Relaxed structures from a DFT study of a free-standing (110) film of 8 cation layers cut from monoclinic (P21/c) HfO2; with 3 × (O replaced by NH) on each face per 38 Å² cell

They can include metastable forms, forms that only their symmetry keeps from distorting, and reference structures, such as a clean host or a free molecule. Many lattices were held, and may come from another functional. Learned potentials proposed many of the starting structures, and made any amorphous part.

A film (6 H, 16 Hf, 6 N and 26 O atoms), relaxed in r2SCAN+rVV10:
54
Lattice="5.2489 0 0 -0.8223 7.2154 0 0 0 28.8" pbc="T T F"
H 2.515 2.027 7.003
H 1.168 6.963 7.234
H 2.03 5.595 7.298
N 3.156 2.171 7.774
N 1.884 6.482 7.769
O 0.482 2.035 7.911
O 4.438 5.734 8.143
Hf 4.536 3.719 8.294
Hf 4.497 0.452 8.406
O 1.037 4.09 9.289
Hf 1.864 2.199 9.567
Hf 1.015 6.073 9.872
N 0.598 0.502 10.002
O 3.686 3.393 9.99
O 3.228 0.51 10.06
O -0.3 5.45 11.514
O 2.323 5.595 11.451
O 1.857 2.724 11.614
Hf 4.574 0.058 11.706
Hf 3.625 3.849 11.994
O 4.472 2.02 12.292
O 1.076 0.323 12.893
Hf 1.095 5.723 13.268
Hf 1.018 2.296 13.417
O 2.896 6.825 13.566
O 2.415 4.003 13.739
O -0.208 4.069 13.669
O 2.327 1.824 15.06
O 4.95 1.759 15.13
O 1.023 6.218 15.234
Hf 3.724 3.531 15.383
Hf 3.647 0.104 15.532
O 3.666 5.505 15.906
O 0.269 3.807 16.508
Hf 1.116 1.978 16.805
Hf 0.168 5.769 17.093
O 2.885 3.104 17.185
O 2.419 0.233 17.348
O 5.041 0.377 17.286
O 1.514 5.317 18.739
O 1.055 2.434 18.81
N 4.145 5.325 18.797
Hf 2.904 6.969 18.927
Hf 2.877 3.628 19.233
O 3.705 1.737 19.51
Hf 0.245 5.374 20.393
Hf 0.206 2.107 20.505
O 0.303 0.092 20.656
O 4.259 3.791 20.888
N 1.585 3.656 21.026
N 2.035 6.56 21.03
H 2.71 0.232 21.5
H 2.752 6.081 21.566
H 2.226 3.8 21.797

A film (6 H, 16 Hf, 6 N and 26 O atoms), relaxed in r2SCAN+rVV10:
54
Lattice="5.2489 0 0 -0.8223 7.2154 0 0 0 28.7" pbc="T T F"
H 1.368 2.045 7.013
H 1.986 5.618 7.142
H 1.193 7.028 7.134
N 0.487 1.998 7.518
N 1.877 6.485 7.656
O 3.203 2.114 7.852
O 4.444 5.694 8.043
Hf 4.564 3.673 8.183
Hf 4.523 0.419 8.252
O 1.046 4.055 9.17
Hf 1.9 2.172 9.492
Hf 1.009 6.059 9.75
N 0.591 0.511 9.862
O 3.7 3.414 9.907
O 3.223 0.475 9.955
O 2.31 5.577 11.344
O -0.304 5.457 11.398
O 1.856 2.706 11.507
Hf 4.562 0.051 11.591
Hf 3.624 3.851 11.888
O 4.467 2.011 12.184
O 1.072 0.318 12.776
Hf 1.089 5.718 13.153
Hf 1.009 2.287 13.311
O 2.893 6.817 13.451
O 2.403 3.994 13.633
O -0.214 4.065 13.558
O 2.32 1.813 14.953
O 4.942 1.752 15.02
O 1.018 6.212 15.122
Hf 3.715 3.524 15.272
Hf 3.64 0.096 15.42
O 3.66 5.497 15.795
O 0.262 3.799 16.398
Hf 1.11 1.971 16.697
Hf 0.162 5.761 16.982
O 2.877 3.098 17.075
O 2.413 0.224 17.238
O 5.035 0.369 17.174
O 1.508 5.309 18.629
O 1.051 2.425 18.701
N 4.139 5.319 18.687
Hf 2.898 6.961 18.816
Hf 2.872 3.62 19.123
O 3.7 1.73 19.4
Hf 0.24 5.368 20.284
Hf 0.2 2.099 20.396
O 0.299 0.085 20.551
O 4.254 3.784 20.778
N 1.58 3.648 20.916
N 2.031 6.553 20.92
H 2.705 0.225 21.39
H 2.749 6.075 21.454
H 2.221 3.792 21.687

A film (6 H, 16 Hf, 6 N and 26 O atoms), relaxed in r2SCAN+rVV10:
54
Lattice="5.2489 0 0 -0.8223 7.2154 0 0 0 28.5" pbc="T T F"
H 1.372 2.056 6.975
H 1.989 5.63 7.105
H 1.194 7.04 7.097
N 0.49 2.01 7.48
N 1.879 6.498 7.619
O 3.206 2.127 7.815
O 4.445 5.706 8.005
Hf 4.567 3.685 8.145
Hf 4.525 0.431 8.214
O 1.049 4.067 9.133
Hf 1.904 2.184 9.454
Hf 1.012 6.072 9.713
N 0.594 0.524 9.825
O 3.226 0.488 9.918
O 3.704 3.425 9.869
O 2.314 5.589 11.306
O -0.3 5.47 11.361
O 1.859 2.719 11.468
Hf 4.565 0.065 11.554
Hf 3.629 3.864 11.849
O 4.47 2.024 12.149
O 1.077 0.332 12.737
Hf 1.093 5.732 13.116
Hf 1.016 2.3 13.273
O 2.897 6.827 13.414
O -0.209 4.078 13.519
O 2.408 4.01 13.593
O 2.331 1.829 14.907
O 4.948 1.762 14.982
O 1.019 6.228 15.086
Hf 3.723 3.54 15.227
Hf 3.646 0.107 15.384
O 3.661 5.508 15.764
O 0.269 3.815 16.351
Hf 1.11 1.975 16.652
Hf 0.174 5.775 16.946
O 2.88 3.12 17.032
O 5.039 0.369 17.139
O 2.426 0.25 17.194
O 1.034 2.414 18.63
O 1.513 5.351 18.582
N 4.146 5.315 18.675
Hf 2.905 6.982 18.788
Hf 2.835 3.655 19.047
O 3.689 1.772 19.368
Hf 0.214 5.408 20.286
Hf 0.171 2.154 20.355
O 0.293 0.133 20.494
O 1.532 3.712 20.685
N 2.038 6.555 20.881
N 4.248 3.829 21.02
H 2.751 0.208 21.395
H 2.721 6.013 21.403
H 3.366 3.783 21.525

A film (6 H, 16 Hf, 6 N and 26 O atoms), relaxed in r2SCAN+rVV10:
54
Lattice="5.2489 0 0 -0.8223 7.2154 0 0 0 29.2" pbc="T T F"
H 4.068 5.79 6.975
H 2.345 1.913 7.582
H 0.354 5.917 7.585
N -0.627 5.749 7.833
N 3.01 2.066 8.333
O 0.318 2.076 8.476
Hf 4.374 3.69 8.748
O 2.16 6.131 8.74
Hf 4.345 0.392 8.946
O 0.74 4.073 9.899
Hf 1.73 2.189 10.11
N 0.559 0.327 10.423
O 3.435 3.575 10.441
Hf 1.14 6.018 10.468
O 3.203 0.627 10.696
O -0.287 5.437 12.134
O 2.355 5.609 12.054
O 1.841 2.714 12.155
Hf 4.596 0.053 12.256
Hf 3.625 3.839 12.506
O 4.517 2.043 12.759
O 1.086 0.334 13.429
Hf 1.093 5.727 13.84
Hf 1.029 2.308 13.968
O 2.892 6.862 14.122
O -0.197 4.049 14.241
O 2.435 4.008 14.261
O 2.337 1.841 15.606
O 4.955 1.756 15.678
O 1.015 6.234 15.796
Hf 3.734 3.541 15.923
Hf 3.65 0.114 16.09
O 3.66 5.508 16.463
O 0.272 3.817 17.056
Hf 1.115 1.977 17.353
O 2.885 3.117 17.734
Hf 0.171 5.776 17.655
O 5.04 0.371 17.844
O 2.425 0.253 17.9
O 1.031 2.42 19.33
O 1.514 5.352 19.285
N 4.145 5.315 19.378
Hf 2.906 6.984 19.493
Hf 2.836 3.655 19.746
O 3.686 1.772 20.075
Hf 0.215 5.407 20.989
Hf 0.173 2.155 21.057
O 0.294 0.134 21.189
O 1.535 3.712 21.387
N 2.038 6.555 21.587
N 4.251 3.829 21.725
H 2.752 0.208 22.101
H 2.721 6.011 22.109
H 3.367 3.782 22.225

A film (6 H, 16 Hf, 6 N and 26 O atoms), relaxed in r2SCAN+rVV10:
54
Lattice="5.2489 0 0 -0.8223 7.2154 0 0 0 28.5" pbc="T T F"
H 1.373 2.05 6.992
H 1.988 5.622 7.118
H 1.198 7.034 7.114
N 0.49 2.002 7.494
N 1.881 6.489 7.634
O 3.207 2.118 7.832
O 4.449 5.697 8.021
Hf 4.528 0.422 8.229
Hf 4.568 3.676 8.162
O 1.05 4.057 9.149
Hf 1.906 2.175 9.472
Hf 1.014 6.062 9.727
N 0.597 0.515 9.84
O 3.228 0.478 9.933
O 3.704 3.418 9.887
O 2.315 5.579 11.321
O -0.299 5.461 11.377
O 1.862 2.708 11.487
Hf 4.568 0.056 11.568
Hf 3.629 3.855 11.868
O 4.474 2.017 12.16
O 1.074 0.322 12.76
Hf 1.092 5.721 13.129
Hf 1.012 2.293 13.292
O 2.893 6.826 13.423
O -0.211 4.071 13.54
O 2.407 3.999 13.612
O 2.324 1.826 14.938
O 4.945 1.766 14.996
O 1.027 6.207 15.099
Hf 3.716 3.532 15.258
Hf 3.646 0.104 15.39
O 3.668 5.508 15.766
O 0.247 3.801 16.412
Hf 1.116 1.981 16.682
Hf 0.163 5.777 16.955
O 5.032 0.379 17.14
O 2.868 3.14 17.065
O 2.417 0.239 17.192
O 1.503 5.331 18.583
O 1.129 2.301 18.7
N 4.137 5.364 18.688
Hf 2.88 6.995 18.778
Hf 2.854 3.65 19.118
O 3.737 1.766 19.379
Hf 0.222 5.388 20.277
Hf 0.203 2.184 20.395
O 1.537 3.736 20.739
O 4.243 3.826 20.81
N 2.088 6.477 20.844
N 0.349 0.149 20.884
H 2.638 5.78 21.343
H 2.708 0.023 21.481
H 3.983 7.205 21.508
